Relaxed point defects in Cu2MgSiSe3S (Cm)

Each is one defect in a periodic cell, named by the atoms that it adds and removes. Nearby atoms may have rearranged, and its site needn't be the most stable one. Unless it was free, the lattice is the bulk crystal's, which may come from another functional.

Cu in place of one Si atom (Cu13Mg6S6Se18Si5, charge -2, atomic moments summing to 0.8 μB), relaxed in r2SCAN:
48
Lattice="3.9057 -7.9372 -5.3565 4.0168 -7.9372 5.3457 -7.9224 -7.9372 0.0108" pbc="T T T"
S 3.768 -7.941 -4.111
S -0.197 -11.963 -4.028
Mg -1.987 -15.873 -2.867
Si 2.044 -7.957 -2.805
Mg 1.925 -12.061 -2.732
Si -1.929 -11.939 -2.738
Se 2.034 -9.802 -1.453
Se -1.962 -18.025 -1.373
Se 5.936 -13.726 -1.376
Se -1.982 -10.091 -1.386
Se -5.967 -9.766 -1.403
Se 2.044 -6.113 -1.446
Se -1.985 -5.791 -1.389
Se 1.991 -17.693 -1.267
Se 1.992 -14.08 -1.273
Se -1.961 -13.753 -1.336
Cu 0.045 -9.782 -0.071
Cu 0.045 -6.053 -0.083
Cu 0.01 -21.93 -0.028
Cu 3.912 -18.027 0.045
Cu 0.035 -17.767 0.037
Cu -3.963 -13.762 0.019
Cu 3.922 -13.728 0.028
Cu -4.001 -9.972 0.004
Cu 3.963 -10.005 -0.027
Cu -4.017 -5.89 0.005
Cu -0.017 -1.887 -0.002
Cu 0.056 -13.954 0.051
S -0.039 -7.923 1.135
Se 0.23 -19.875 1.248
Se -3.782 -15.869 1.226
Se 4.214 -15.878 1.202
Se 0.19 -11.846 1.234
Se -3.804 -7.933 1.189
Se 0.222 -3.987 1.21
S -0.212 -15.877 1.272
S -4.135 -11.884 1.269
S 3.779 -11.862 1.286
Mg 1.955 -15.879 2.5
Mg 5.914 -11.898 2.506
Cu -1.788 -7.948 2.533
Mg 1.877 -7.938 2.508
Si -1.932 -15.861 2.576
Si -5.856 -11.906 2.589
Si 2.039 -11.888 2.589
Mg -2.026 -11.76 2.618
Se -1.949 -14.013 3.911
Se 2.016 -10.079 3.989

Mg in place of one S atom (Cu12Mg7S5Se18Si6, charge +2), relaxed in r2SCAN:
48
Lattice="3.9057 -7.9372 -5.3565 4.0168 -7.9372 5.3457 -7.9224 -7.9372 0.0108" pbc="T T T"
Mg -3.736 -15.861 -4.714
S -0.287 -11.894 -4.076
Si 2.169 -7.953 -2.888
Mg 1.832 -11.892 -2.785
Si -1.956 -11.9 -2.723
Mg -0.768 -15.873 -1.746
Se -2.11 -18.032 -1.407
Se 1.933 -17.673 -1.352
Se 1.962 -14.07 -1.374
Se -2.086 -13.72 -1.36
Se 5.82 -13.736 -1.416
Se -2.008 -10.05 -1.388
Se 1.968 -9.757 -1.414
Se 1.968 -6.18 -1.387
Se -2.048 -5.821 -1.379
Se -5.908 -9.667 -1.247
Cu -0.018 -21.339 -0.418
Cu -0.032 -2.439 -0.447
Cu -0.014 -9.815 -0.061
Cu -0.049 -6.109 -0.09
Cu -0.114 -17.841 -0.003
Cu -0.057 -13.936 -0.007
Cu -4.063 -13.788 0.028
Cu 3.854 -10.059 0.007
Cu 3.869 -17.917 0.076
Cu 3.887 -13.767 0.079
Cu -3.892 -10.039 0.092
Cu -3.95 -5.84 0.1
Se -3.77 -15.895 1.194
S -0.225 -15.886 1.229
Se 4.212 -15.856 1.216
Se 0.164 -11.887 1.203
S -0.129 -7.957 1.226
Se 0.157 -4.054 1.21
Se 0.124 -19.821 1.343
S -4.158 -11.925 1.28
S 3.752 -11.894 1.316
Se -3.696 -7.938 1.272
Si -1.958 -15.866 2.541
Mg 1.986 -15.87 2.481
Si -1.801 -7.936 2.55
Mg 1.951 -7.947 2.492
Si -5.884 -11.893 2.558
Mg -2.039 -11.863 2.553
Si 2 -11.94 2.574
Mg 5.814 -11.939 2.674
Se 1.89 -10.088 3.95
Se -1.896 -14.074 4.032

Mg in place of one S atom (Cu12Mg7S5Se18Si6, charge -2), loosely relaxed in r2SCAN:
48
Lattice="3.9057 -7.9372 -5.3565 4.0168 -7.9372 5.3457 -7.9224 -7.9372 0.0108" pbc="T T T"
S -0.408 -11.932 -4.101
Mg 1.806 -11.703 -2.981
Mg -2.335 -16.103 -2.839
Si -2.118 -11.988 -2.773
Si 1.889 -7.643 -2.839
Se -5.933 -9.824 -1.647
Se 1.953 -13.956 -1.537
Se 5.871 -13.995 -1.499
Se 1.901 -9.618 -1.491
Se 2.143 -17.662 -1.352
Se -2.126 -13.857 -1.424
Se -2.144 -10.141 -1.392
Se -1.91 -18.136 -1.28
Se -2.131 -5.386 -1.338
Se 1.772 -5.938 -1.242
Cu -0.051 -14.114 -0.203
Cu 3.862 -10.046 -0.158
Cu 3.902 -13.873 -0.068
Cu -0.089 -9.824 -0.086
Cu -4.127 -5.92 -0.067
Cu 0.117 -17.875 0.007
Cu -4.091 -13.751 0
Cu -4.15 -9.966 0.044
Cu -5.935 -7.789 0.056
Cu -0.225 -5.953 0.068
Cu 4 -17.812 0.347
Mg 7.435 -15.031 0.402
Cu 0.586 -1.673 0.443
Se 0.083 -12.014 0.985
Se 0.126 -20.079 1.125
Se -3.852 -15.915 1.122
S 3.686 -11.946 1.078
S -0.132 -15.925 1.173
S -0.124 -7.945 1.229
S -4.171 -11.9 1.314
Se -3.747 -7.948 1.329
Se 0.266 -3.864 1.314
Se 3.772 -15.7 1.495
Si -1.936 -15.913 2.34
Mg 5.755 -12.022 2.358
Mg -1.982 -11.74 2.422
Si 1.924 -11.459 2.351
Mg 1.945 -8.648 2.635
Si -1.806 -7.907 2.558
Si -5.854 -12.024 2.693
Mg 1.686 -15.638 2.884
Se -2.019 -14.059 3.707
Se 2.352 -9.366 5.008

Mg in place of one S atom (Cu12Mg7S5Se18Si6, charge +1, atomic moments summing to 0.4 μB), relaxed in r2SCAN:
48
Lattice="3.9057 -7.9372 -5.3565 4.0168 -7.9372 5.3457 -7.9224 -7.9372 0.0108" pbc="T T T"
Mg -3.748 -15.885 -4.325
S -0.28 -11.915 -4.086
Si -1.975 -11.913 -2.758
Mg 1.826 -11.857 -2.777
Si 2.09 -7.952 -2.741
Mg -0.798 -15.87 -1.743
Se -5.81 -9.763 -1.459
Se -2.13 -18.021 -1.391
Se 1.956 -17.686 -1.372
Se 1.976 -14.054 -1.392
Se -2.105 -13.708 -1.352
Se 5.855 -13.703 -1.413
Se -2.017 -10.063 -1.411
Se -2.034 -5.835 -1.379
Se 1.881 -9.781 -1.315
Se 1.888 -6.122 -1.316
Cu 0.081 -2.248 -0.457
Cu 0.077 -21.578 -0.434
Cu -0.092 -17.879 -0.036
Cu -0.039 -13.925 -0.037
Cu -4.096 -13.766 0.043
Cu 3.827 -10.048 0.026
Cu -0.091 -9.805 0.02
Cu -0.092 -6.039 0.012
Cu 3.9 -17.929 0.069
Cu 3.909 -13.797 0.066
Cu -3.922 -10.001 0.054
Cu -3.962 -5.851 0.066
S -0.199 -15.898 1.148
Se 0.159 -19.909 1.243
Se -3.772 -15.879 1.185
Se 4.187 -15.872 1.244
Se 0.164 -11.898 1.216
Se 0.127 -3.929 1.2
S -4.194 -11.88 1.265
S 3.732 -11.914 1.292
Se -3.715 -7.932 1.276
S -0.122 -7.93 1.26
Si -1.917 -15.88 2.489
Mg 1.957 -15.875 2.463
Mg -2.066 -11.866 2.51
Mg 5.841 -11.988 2.561
Si -5.918 -11.874 2.552
Si 2.003 -11.945 2.584
Si -1.812 -7.933 2.553
Mg 1.983 -7.944 2.557
Se -1.805 -14.052 3.869
Se 1.947 -10.107 3.967

Mg in place of one Se atom (Cu12Mg7S6Se17Si6, charge +2), relaxed in r2SCAN:
48
Lattice="3.9057 -7.9372 -5.3565 4.0168 -7.9372 5.3457 -7.9224 -7.9372 0.0108" pbc="T T T"
S -0.17 -11.816 -3.957
S 3.686 -7.933 -4.041
Si 1.888 -7.95 -2.857
Si -1.959 -11.906 -2.726
Mg 2.005 -11.908 -2.74
Mg -3.247 -15.886 -1.785
Se 1.991 -14.099 -1.465
Se -1.843 -18.003 -1.423
Se 1.991 -17.664 -1.448
Se -1.863 -13.747 -1.387
Se 6 -13.746 -1.371
Se 2.038 -9.718 -1.367
Se 2.007 -6.145 -1.413
Se -1.894 -5.829 -1.372
Se -1.903 -10.035 -1.337
Se -5.92 -9.708 -1.271
Cu -3.952 -10.502 -0.285
Cu -3.927 -5.235 -0.321
Cu 3.975 -18.067 -0.129
Cu 3.954 -13.783 -0.089
Cu 0.09 -17.728 0
Cu 0.108 -13.992 -0.004
Cu -3.892 -13.767 -0.041
Cu 4.084 -10.063 -0.037
Cu 0.064 -6.074 0.026
Cu -0.031 -21.902 0.098
Cu 0.069 -9.817 0.058
Cu -0.022 -1.877 0.102
Mg -3.978 -7.863 0.489
Se 4.126 -15.915 1.094
Se 0.251 -19.806 1.238
Se -3.691 -15.887 1.246
S -0.134 -15.867 1.24
Se 0.251 -11.928 1.231
S 3.83 -11.942 1.233
Se 0.278 -3.981 1.215
S -4.054 -11.981 1.345
S -0.134 -7.94 1.255
Si -2.015 -7.942 2.387
Mg 1.993 -15.88 2.457
Si 2.111 -11.904 2.55
Mg 5.937 -11.906 2.542
Si -1.807 -15.882 2.567
Si -5.841 -11.926 2.614
Mg -1.918 -11.912 2.639
Mg 1.927 -7.947 2.559
Se 2.115 -10.109 3.965
Se -1.874 -14.143 4.126

Mg in place of one Se atom (Cu12Mg7S6Se17Si6, charge -2), loosely relaxed in r2SCAN:
48
Lattice="3.9057 -7.9372 -5.3565 4.0168 -7.9372 5.3457 -7.9224 -7.9372 0.0108" pbc="T T T"
S 3.774 -8.177 -4.284
S -0.326 -11.882 -4.011
Mg 1.836 -12.113 -2.899
Mg -2.186 -15.959 -2.841
Si 2.126 -7.953 -2.813
Si -2.058 -11.952 -2.727
Mg -1.857 -7.958 -2.678
Se 1.789 -9.971 -1.63
Se 1.91 -17.825 -1.359
Se 1.938 -14.176 -1.425
Se -1.998 -18.023 -1.265
Se -2.177 -13.815 -1.346
Se 6.012 -13.756 -1.317
Se -2.074 -10.167 -1.308
Se -1.733 -5.722 -1.312
Mg 2.679 -6.065 -1.018
Cu 0.51 -4.811 -0.825
Cu 3.732 -10.067 -0.249
Cu -4.212 -10.034 -0.152
Cu 0.121 -2.092 -0.25
Cu -0.062 -14.033 -0.053
Cu 0.131 -22.037 0.045
Cu 3.915 -17.984 -0.029
Cu 3.93 -13.838 -0.041
Cu -0.022 -9.825 -0.03
Cu -0.013 -17.74 0.141
Cu -3.627 -5.81 0.219
Se 3.19 -7.88 0.641
S 3.683 -11.895 1.106
Se 4.213 -15.905 1.168
Cu -3.186 -14.123 1.167
Se 0.168 -11.947 1.192
Se -3.849 -8.019 1.247
S -0.372 -7.983 1.234
Se 0.106 -19.917 1.276
S 0.118 -15.824 1.344
S -4.131 -11.915 1.331
Se 0.247 -3.973 1.362
Si -1.74 -15.302 2.442
Si 2.039 -11.93 2.504
Mg -1.983 -12.077 2.617
Mg 5.725 -11.751 2.559
Si -1.996 -8.092 2.577
Mg 1.661 -7.921 2.555
Si -5.817 -11.912 2.682
Se -1.994 -17.387 3.624
Se 2 -10.125 3.924
Se -1.622 -13.93 4.311

Mg in place of one Se atom (Cu12Mg7S6Se17Si6, charge +1, atomic moments summing to 0.4 μB), relaxed in r2SCAN:
48
Lattice="3.9057 -7.9372 -5.3565 4.0168 -7.9372 5.3457 -7.9224 -7.9372 0.0108" pbc="T T T"
S 3.677 -7.917 -4.059
S -0.149 -11.935 -3.986
Si 1.888 -7.947 -2.848
Si -1.921 -11.923 -2.739
Mg 1.994 -11.949 -2.729
Mg -3.218 -15.884 -1.827
Se -1.805 -18 -1.445
Se 2.082 -17.727 -1.391
Se 2.086 -14.091 -1.38
Se -1.83 -13.762 -1.381
Se 6.007 -13.725 -1.396
Se -6.002 -9.725 -1.41
Se 2.037 -9.736 -1.388
Se 1.992 -6.128 -1.428
Se -1.93 -5.79 -1.356
Se -1.922 -10.08 -1.339
Cu -4.039 -10.314 -0.306
Cu -4.03 -5.508 -0.269
Cu -3.898 -13.761 -0.081
Cu 4.092 -10.065 -0.088
Cu 0.014 -21.92 0.044
Cu 4.024 -18.091 -0.019
Cu 0.136 -17.742 0.002
Cu 0.147 -14.007 0.005
Cu 4.031 -13.775 -0.009
Cu 0.059 -9.799 0.042
Cu 0.04 -6.059 0.021
Cu -0.014 -1.847 0.063
Se 4.105 -15.921 1.143
Mg -4.146 -7.91 1.076
Se 0.284 -19.835 1.227
Se -3.713 -15.878 1.165
S -0.126 -15.882 1.24
S -4.102 -11.918 1.235
Se 0.286 -11.916 1.198
S 3.841 -11.908 1.241
Se 0.253 -3.956 1.204
S -0.097 -7.932 1.266
Si -1.847 -15.855 2.52
Mg -1.949 -11.851 2.494
Mg 5.96 -11.901 2.498
Si -1.924 -7.959 2.507
Mg 1.967 -7.937 2.537
Mg 1.952 -15.872 2.556
Si -5.837 -11.915 2.564
Si 2.116 -11.892 2.564
Se -1.969 -14.031 3.908
Se 2.097 -10.084 3.964

Mg in place of one Se atom (Cu12Mg7S6Se17Si6, charge -1, atomic moments summing to 0.7 μB), loosely relaxed in r2SCAN:
48
Lattice="3.9057 -7.9372 -5.3565 4.0168 -7.9372 5.3457 -7.9224 -7.9372 0.0108" pbc="T T T"
S 3.776 -8.171 -4.281
S -0.315 -11.915 -4.055
Mg -2.179 -15.967 -2.85
Mg 1.849 -12.029 -2.887
Si -2.052 -11.942 -2.764
Si 2.152 -7.918 -2.792
Mg -1.87 -7.931 -2.714
Se 1.781 -9.914 -1.573
Se 1.869 -14.108 -1.423
Se -2.213 -13.801 -1.367
Se -2.06 -10.149 -1.359
Se -1.994 -18.04 -1.289
Se 1.934 -17.69 -1.292
Se 5.974 -13.771 -1.33
Se -1.758 -5.724 -1.32
Mg 2.8 -6.07 -0.99
Cu 0.54 -4.937 -0.808
Cu 3.745 -10.123 -0.254
Cu 0.086 -2.097 -0.22
Cu 3.874 -13.856 -0.064
Cu -4.137 -10.073 -0.123
Cu 0.084 -22.048 0.017
Cu 3.971 -17.973 0.003
Cu -0.162 -14.025 -0.021
Cu -0.064 -9.807 -0.008
Cu -0.043 -17.769 0.129
Cu -3.728 -5.85 0.121
Se 3.39 -7.944 0.715
S 3.68 -11.922 1.116
Se 4.24 -15.883 1.19
Cu -3.133 -14.087 1.231
Se 0.146 -11.93 1.195
Se -3.853 -8.019 1.222
S -0.367 -7.938 1.22
Se 0.104 -19.929 1.253
S 0.056 -15.843 1.32
Se 0.26 -3.982 1.338
S -4.078 -11.922 1.355
Si -1.758 -15.482 2.479
Si 2.03 -11.933 2.503
Mg 1.676 -7.93 2.529
Mg 5.718 -11.836 2.565
Si -1.996 -8.012 2.569
Si -5.816 -11.93 2.677
Mg -1.944 -11.862 2.679
Se -1.977 -17.478 3.686
Se 2.003 -10.12 3.905
Se -1.722 -13.917 4.18

Mg in place of one Cu atom (Cu11Mg7S6Se18Si6, charge +1), loosely relaxed in r2SCAN:
48
Lattice="3.9057 -7.9372 -5.3565 4.0168 -7.9372 5.3457 -7.9224 -7.9372 0.0108" pbc="T T T"
S -0.243 -11.9 -4.087
S 3.771 -8.019 -4.006
Mg 1.891 -11.913 -2.819
Mg -2.003 -15.916 -2.701
Si -1.929 -11.904 -2.735
Si 1.992 -7.963 -2.731
Se 5.851 -13.778 -1.478
Se -1.984 -18.094 -1.353
Se 2.003 -17.701 -1.384
Se 1.992 -14.054 -1.381
Se -1.976 -13.723 -1.352
Se -1.964 -10.075 -1.372
Se 1.981 -9.784 -1.356
Se 1.99 -6.132 -1.371
Se -1.973 -5.806 -1.373
Se -5.92 -9.709 -1.342
Mg 0.002 -21.913 -0.053
Cu 0.007 -17.735 -0.053
Cu 3.971 -17.964 -0.009
Cu 0.009 -14 -0.014
Cu -3.972 -13.773 0.004
Cu 3.932 -13.784 0.039
Cu -3.939 -10.011 0.008
Cu 3.947 -10.038 0.007
Cu -0.009 -9.81 0.012
Cu -0.006 -6.065 -0.019
Cu -3.937 -5.836 0.041
Cu -0.011 -1.883 -0.033
Se -3.725 -15.874 1.196
S -0.158 -15.889 1.232
Se 4.207 -15.887 1.207
S -4.146 -11.902 1.246
Se 0.249 -11.912 1.19
Se -3.758 -7.933 1.242
S -0.205 -7.937 1.241
Se 0.2 -3.969 1.181
Se 0.191 -19.775 1.287
S 3.802 -11.911 1.281
Mg 1.934 -8.016 2.441
Si -1.876 -15.89 2.536
Mg 1.967 -15.873 2.522
Si -5.875 -11.906 2.536
Mg -1.988 -11.832 2.452
Si 2.066 -11.922 2.582
Mg 5.865 -11.878 2.623
Si -1.898 -7.933 2.588
Se -1.828 -14.011 3.88
Se 2.039 -10.09 3.956

Si in place of one S atom (Cu12Mg6S5Se18Si7, charge -2), relaxed in r2SCAN:
48
Lattice="3.9057 -7.9372 -5.3565 4.0168 -7.9372 5.3457 -7.9224 -7.9372 0.0108" pbc="T T T"
Si 3.741 -7.927 -4.392
S -0.214 -11.905 -4.048
Mg -2.188 -15.868 -2.862
Si 2.121 -7.943 -2.873
Mg 1.918 -11.837 -2.776
Si -1.933 -11.893 -2.722
Se -5.892 -9.825 -1.481
Se -1.981 -18.015 -1.359
Se 2.02 -17.728 -1.415
Se 2.021 -14.049 -1.405
Se 1.94 -6.118 -1.387
Se -1.988 -13.723 -1.348
Se 6.037 -13.677 -1.305
Se -1.971 -10.086 -1.309
Se 1.941 -9.743 -1.34
Se -1.991 -5.827 -1.343
Cu 0.032 -17.682 -0.062
Cu 0.02 -14.008 -0.068
Cu 0.069 -1.942 -0.072
Cu 3.981 -17.93 0.026
Cu -4.024 -13.766 -0.006
Cu 4 -13.85 0.008
Cu 3.926 -10.053 -0.023
Cu -4.003 -9.998 0.014
Cu 0.005 -6.1 0.017
Cu -3.98 -5.846 0.045
Cu 0.131 -21.783 0.056
Cu -0.002 -9.8 0.063
Se 0.283 -19.725 1.228
Se -3.778 -15.877 1.233
S -0.184 -15.852 1.237
Se 0.198 -11.952 1.183
Se 0.19 -3.991 1.209
Se 4.052 -15.895 1.297
S -4.192 -11.893 1.269
S 3.759 -11.944 1.251
Se -3.728 -7.938 1.26
S -0.092 -7.942 1.34
Mg 5.932 -12.007 2.449
Mg -2.043 -11.909 2.468
Si -1.908 -15.88 2.559
Mg 1.883 -15.899 2.581
Si 2.029 -11.952 2.572
Si -1.86 -7.943 2.578
Si 2.001 -3.969 2.596
Mg 2.023 -7.938 2.735
Se -1.864 -14.028 3.901
Se 2.066 -10.17 3.991

Si in place of one Cu atom (Cu11Mg6S6Se18Si7, charge +3), loosely relaxed in r2SCAN:
48
Lattice="3.9057 -7.9372 -5.3565 4.0168 -7.9372 5.3457 -7.9224 -7.9372 0.0108" pbc="T T T"
S 3.771 -7.838 -4.2
S -0.216 -11.92 -4.104
Mg -1.94 -15.893 -2.792
Mg 1.918 -11.888 -2.829
Si -1.847 -11.99 -2.728
Si 1.91 -7.874 -2.74
Se -2.027 -18.025 -1.356
Se 2.021 -14.026 -1.395
Se -1.98 -10.144 -1.42
Se 1.994 -9.723 -1.424
Se 1.989 -6.085 -1.361
Se -2.009 -5.832 -1.375
Se 1.996 -17.652 -1.327
Se -1.961 -13.783 -1.347
Se 5.956 -13.76 -1.341
Se -5.887 -9.782 -1.343
Si -0.01 -21.874 -0.08
Cu -0.046 -17.698 -0.065
Cu 3.971 -17.976 -0.007
Cu 0.047 -14.026 -0.004
Cu -3.961 -13.77 0.002
Cu 3.93 -13.788 0.047
Cu -3.901 -10.049 0.016
Cu 3.89 -10.012 0.008
Cu -0.009 -9.809 -0.011
Cu -0.033 -6.039 -0.02
Cu -3.951 -5.861 0.047
Cu 0.031 -1.851 -0.022
Se 0.191 -19.915 1.164
Se -3.772 -15.867 1.215
Se 4.172 -15.879 1.184
Se 0.209 -11.922 1.201
S 3.742 -11.897 1.249
Se -3.695 -7.963 1.208
S -0.164 -7.929 1.246
Se 0.261 -3.963 1.214
S -0.198 -15.882 1.289
S -4.087 -11.919 1.278
Si -1.942 -15.981 2.542
Mg 1.954 -15.903 2.536
Si -5.806 -11.82 2.543
Mg -1.97 -11.766 2.526
Mg 1.931 -8.095 2.503
Si 2.034 -11.942 2.585
Mg 5.783 -11.905 2.567
Si -1.864 -7.919 2.59
Se -1.94 -14.048 4.028
Se 2.052 -10.144 4.01

Si in place of one Cu atom (Cu11Mg6S6Se18Si7, charge +2, atomic moments summing to 0.6 μB), relaxed in r2SCAN:
48
Lattice="3.9057 -7.9372 -5.3565 4.0168 -7.9372 5.3457 -7.9224 -7.9372 0.0108" pbc="T T T"
S -0.236 -11.922 -4.107
S 3.681 -7.965 -4.026
Mg -2.01 -15.899 -2.777
Mg 1.89 -11.896 -2.816
Si -1.892 -11.96 -2.746
Si 1.912 -7.962 -2.687
Se -2.024 -18.033 -1.355
Se 2.007 -17.68 -1.375
Se 2.042 -14.033 -1.385
Se -1.967 -13.76 -1.358
Se -2.002 -10.124 -1.404
Se 1.982 -6.122 -1.354
Se -1.973 -5.821 -1.36
Se 5.973 -13.737 -1.341
Se 1.936 -9.789 -1.335
Se -5.925 -9.705 -1.346
Si 0.115 -21.928 -0.082
Cu -0.013 -17.743 -0.088
Cu 3.971 -17.971 -0.003
Cu 0.045 -14.04 -0.037
Cu -3.966 -13.778 -0.006
Cu -3.948 -10.017 0.006
Cu 3.9 -10.028 0.02
Cu -0.063 -9.826 0.039
Cu -0.009 -6.063 -0.001
Cu -3.959 -5.858 0.013
Cu 0.001 -1.857 0.011
Cu 3.963 -13.792 0.064
Se 0.185 -19.854 1.191
Se -3.755 -15.865 1.206
S -0.167 -15.913 1.234
Se 4.162 -15.898 1.219
S -4.148 -11.906 1.239
Se 0.261 -11.945 1.175
Se -3.731 -7.939 1.226
Se 0.228 -3.977 1.219
S 3.791 -11.905 1.285
S -0.174 -7.938 1.266
Mg -1.978 -11.716 2.373
Si -1.896 -15.902 2.512
Mg 1.944 -15.886 2.542
Mg 1.946 -8.032 2.518
Si 2.061 -11.937 2.592
Mg 5.834 -11.896 2.621
Si -5.84 -11.843 2.556
Si -1.882 -7.916 2.594
Se -1.781 -13.929 3.788
Se 2.046 -10.121 3.992
